Relaxed point defects in SbI3GeCu (P-3m1)

Each is one defect in a periodic cell, named by the atoms that it adds and removes. Nearby atoms may have rearranged, and its site needn't be the most stable one. Unless it was free, the lattice is the bulk crystal's, which may come from another functional.

One interstitial H atom (Cu14Ge14HI42Sb14, charge +1), loosely relaxed in r2SCAN+rVV10:
85
Lattice="-8.3017 -7.1895 0 -10.3771 3.5947 0 2.0754 3.5947 -26.0811" pbc="T T T"
Sb -6.252 -1.202 -25.929
Sb -10.398 -1.18 -25.202
Sb -12.467 2.38 -25.215
Sb -8.339 2.418 -25.22
Sb -4.173 2.398 -25.184
Sb -0.036 2.376 -25.22
Sb -6.292 5.991 -25.211
H -6.245 -1.229 -24.201
I -6.258 -3.571 -21.951
I -12.475 0.006 -21.956
I -8.321 0.014 -21.954
I -4.194 0.008 -21.963
I -10.407 3.612 -21.96
I -2.105 3.605 -21.954
I -6.258 3.615 -21.944
Ge -12.478 2.411 -20.151
Ge -14.55 -1.177 -20.138
Ge -10.402 -1.185 -20.15
Ge -6.252 -1.182 -20.14
Ge -8.326 2.416 -20.147
Ge -4.18 2.414 -20.146
Ge -0.03 2.418 -20.142
I -12.473 -2.36 -18.374
I -8.324 -2.362 -18.37
I -14.546 1.239 -18.37
I -10.405 1.234 -18.379
I -6.252 1.243 -18.374
I -2.101 1.23 -18.377
I -8.328 4.834 -18.374
I -14.526 -1.197 -14.934
I -10.38 -1.203 -14.943
I -6.223 -1.194 -14.925
I -12.455 2.402 -14.936
I -8.304 2.398 -14.931
I -4.153 2.404 -14.937
I 0.005 2.395 -14.937
Cu -12.451 -2.394 -13.718
Cu -8.31 -2.394 -13.726
Cu -4.14 -2.41 -13.715
Cu -10.379 1.182 -13.729
Cu -6.22 1.212 -13.715
Cu -2.08 1.216 -13.726
Cu -8.29 4.794 -13.716
Cu -8.319 -4.79 -12.366
Cu -14.53 -1.212 -12.354
Cu -10.388 -1.205 -12.365
Cu -6.228 -1.178 -12.354
Cu -12.47 2.415 -12.365
Cu -8.3 2.399 -12.357
Cu -4.159 2.397 -12.36
I -8.305 -2.392 -11.153
I -10.388 1.201 -11.158
I -16.615 -2.39 -11.145
I -12.455 -2.397 -11.143
I -4.155 -2.397 -11.145
I -6.232 1.208 -11.139
I -2.084 1.201 -11.148
I -8.325 -4.802 -7.712
I -14.544 -1.214 -7.718
I -10.389 -1.198 -7.717
I -6.248 -1.216 -7.725
I -2.099 -1.207 -7.71
I -8.329 2.392 -7.725
I -4.159 2.386 -7.72
Ge -6.242 1.204 -5.971
Ge -16.621 -2.39 -5.945
Ge -12.467 -2.381 -5.948
Ge -8.316 -2.383 -5.941
Ge -4.166 -2.392 -5.948
Ge -10.397 1.207 -5.946
Ge -2.095 1.212 -5.936
I -14.526 -3.59 -4.161
I -4.187 0.005 -4.152
I -10.385 -3.578 -4.12
I -6.244 -3.584 -4.126
I -12.472 0.014 -4.135
I -8.311 0.034 -4.148
I -10.388 3.614 -4.119
Sb -10.626 -6.111 -0.902
Sb -16.402 -2.505 -0.904
Sb -8.314 -2.116 -0.88
Sb -12.464 -2.372 -0.779
Sb -4.201 -2.385 -0.758
Sb -10.417 1.221 -0.79
Sb -6.265 1.235 -0.718

One interstitial H atom (Cu14Ge14HI42Sb14, charge -1), relaxed in r2SCAN+rVV10:
85
Lattice="-8.3017 -7.1895 0 -10.3771 3.5947 0 2.0754 3.5947 -26.0811" pbc="T T T"
Sb -10.364 -1.217 -25.27
Sb -6.216 -1.22 -25.262
Sb -12.437 2.377 -25.261
Sb -8.289 2.385 -25.275
Sb -4.139 2.385 -25.271
Sb 0.012 2.381 -25.274
Sb -6.216 5.97 -25.272
I -6.171 -3.584 -21.965
I -12.411 0 -21.974
I -8.262 0.037 -22.005
I -4.096 0.002 -22.002
I -10.322 3.621 -21.987
I -6.178 3.611 -21.97
I -2.024 3.605 -21.977
Ge -14.475 -1.19 -20.188
Ge -10.303 -1.183 -20.188
Ge -6.169 -1.159 -20.199
Ge -12.403 2.425 -20.199
Ge -8.268 2.412 -20.173
Ge -4.08 2.415 -20.183
Ge 0.06 2.4 -20.158
I -12.342 -2.393 -18.454
I -14.484 1.289 -18.467
I -8.233 -2.356 -18.406
I -10.332 1.234 -18.399
I -2.025 1.225 -18.403
I -6.184 1.251 -18.401
I -8.26 4.82 -18.394
I -14.168 -1.004 -15.454
I -6.008 -1.071 -15.038
I -0.178 2.415 -14.975
I -4.15 2.507 -14.972
I -10.093 -1.032 -14.9
I -12.33 2.44 -14.91
I -8.229 2.606 -14.6
Cu -16.405 -1.977 -14.475
Cu -12.307 -2.153 -14.057
Cu -7.946 -2.444 -13.92
Cu -5.275 -3.208 -13.656
Cu -6.11 1.193 -13.72
Cu -2.242 1.154 -13.709
Cu -10.384 1.307 -13.551
H -15.996 -1.165 -13.051
Cu -7.137 -4.343 -12.437
Cu -6.349 -1.203 -12.379
Cu -10.695 -1.105 -12.375
Cu -4.234 2.234 -12.364
Cu -12.35 2.552 -12.342
Cu -8.561 2.414 -12.025
Cu -15.087 -1.151 -11.624
I -12.794 -2.386 -11.467
I -8.486 -2.405 -11.278
I -4.157 -2.224 -11.248
I -6.354 1.17 -11.136
I -2.183 1.283 -11.127
I -10.558 1.088 -10.964
I -8.692 4.571 -10.593
I -10.423 -1.254 -7.675
I -6.276 -1.255 -7.677
I -14.553 -1.235 -7.683
I -2.111 -1.223 -7.66
I -4.212 2.353 -7.682
I -8.392 -4.788 -7.608
I -8.333 2.3 -7.608
Ge -16.639 -2.408 -5.885
Ge -12.505 -2.422 -5.917
Ge -8.352 -2.422 -5.884
Ge -4.177 -2.415 -5.906
Ge -6.276 1.147 -5.885
Ge -10.418 1.165 -5.878
Ge -2.141 1.192 -5.879
I -14.571 -3.617 -4.108
I -10.42 -3.608 -4.084
I -6.259 -3.619 -4.1
I -12.501 -0.032 -4.097
I -8.339 -0.005 -4.071
I -4.178 -0.043 -4.072
I -10.41 3.584 -4.108
Sb -10.366 -5.983 -0.805
Sb -16.589 -2.391 -0.797
Sb -12.442 -2.394 -0.796
Sb -8.288 -2.395 -0.799
Sb -4.142 -2.397 -0.797
Sb -10.367 1.205 -0.808
Sb -6.212 1.207 -0.804

One interstitial H atom (Cu14Ge14HI42Sb14, atomic moments summing to 0.8 μB), loosely relaxed in r2SCAN+rVV10:
85
Lattice="-8.3017 -7.1895 0 -10.3771 3.5947 0 2.0754 3.5947 -26.0811" pbc="T T T"
Sb -10.368 -1.211 -25.267
Sb -6.22 -1.212 -25.264
Sb -12.444 2.385 -25.263
Sb -8.294 2.389 -25.275
Sb -4.142 2.388 -25.27
Sb 0.008 2.386 -25.275
Sb -6.22 5.976 -25.269
I -6.176 -3.579 -21.973
I -12.414 0.009 -21.977
I -8.263 0.037 -22.001
I -4.104 0.009 -21.993
I -10.328 3.622 -21.99
I -6.182 3.613 -21.977
I -2.028 3.609 -21.978
Ge -14.48 -1.184 -20.202
Ge -10.31 -1.177 -20.195
Ge -6.174 -1.166 -20.204
Ge -12.397 2.422 -20.203
Ge -8.267 2.413 -20.187
Ge -4.091 2.415 -20.196
Ge 0.05 2.408 -20.174
I -12.363 -2.375 -18.439
I -8.245 -2.356 -18.403
I -10.331 1.238 -18.397
I -2.026 1.235 -18.402
I -14.483 1.275 -18.449
I -6.188 1.252 -18.403
I -8.262 4.827 -18.394
I -14.165 -1.026 -15.335
I -6.049 -1.072 -15.051
I -4.135 2.486 -14.978
I -10.13 -1.07 -14.915
I -12.333 2.445 -14.937
I -0.134 2.402 -14.859
I -8.221 2.561 -14.681
Cu -8.062 5.166 -14.426
Cu -12.292 -2.243 -13.973
Cu -7.995 -2.393 -13.894
Cu -5.233 -3.151 -13.673
Cu -2.273 1.132 -13.699
Cu -6.102 1.191 -13.715
Cu -10.394 1.28 -13.607
H -16.057 -1.049 -13.055
Cu -7.216 -4.347 -12.451
Cu -6.348 -1.174 -12.382
Cu -10.643 -1.126 -12.377
Cu -4.223 2.248 -12.364
Cu -12.328 2.543 -12.367
Cu -8.532 2.349 -12.109
Cu -15.053 -1.215 -11.675
I -12.735 -2.403 -11.386
I -4.158 -2.274 -11.321
I -8.454 -2.383 -11.24
I -6.337 1.171 -11.134
I -2.198 1.243 -11.113
I -10.541 1.092 -11.004
I -8.67 4.566 -10.722
I -14.558 -1.228 -7.678
I -10.422 -1.246 -7.67
I -6.27 -1.246 -7.675
I -2.115 -1.224 -7.66
I -4.208 2.363 -7.673
I -8.379 -4.797 -7.622
I -8.341 2.323 -7.624
Ge -16.642 -2.403 -5.869
Ge -12.499 -2.416 -5.898
Ge -8.345 -2.411 -5.871
Ge -4.185 -2.408 -5.888
Ge -10.425 1.173 -5.865
Ge -6.268 1.164 -5.873
Ge -2.134 1.195 -5.869
I -14.569 -3.611 -4.098
I -10.418 -3.601 -4.083
I -6.261 -3.612 -4.088
I -12.499 -0.021 -4.088
I -8.337 -0.003 -4.072
I -4.183 -0.028 -4.072
I -10.412 3.587 -4.099
Sb -10.369 -5.978 -0.803
Sb -16.595 -2.386 -0.796
Sb -12.448 -2.388 -0.798
Sb -8.292 -2.39 -0.798
Sb -4.144 -2.39 -0.8
Sb -10.37 1.211 -0.807
Sb -6.217 1.212 -0.8
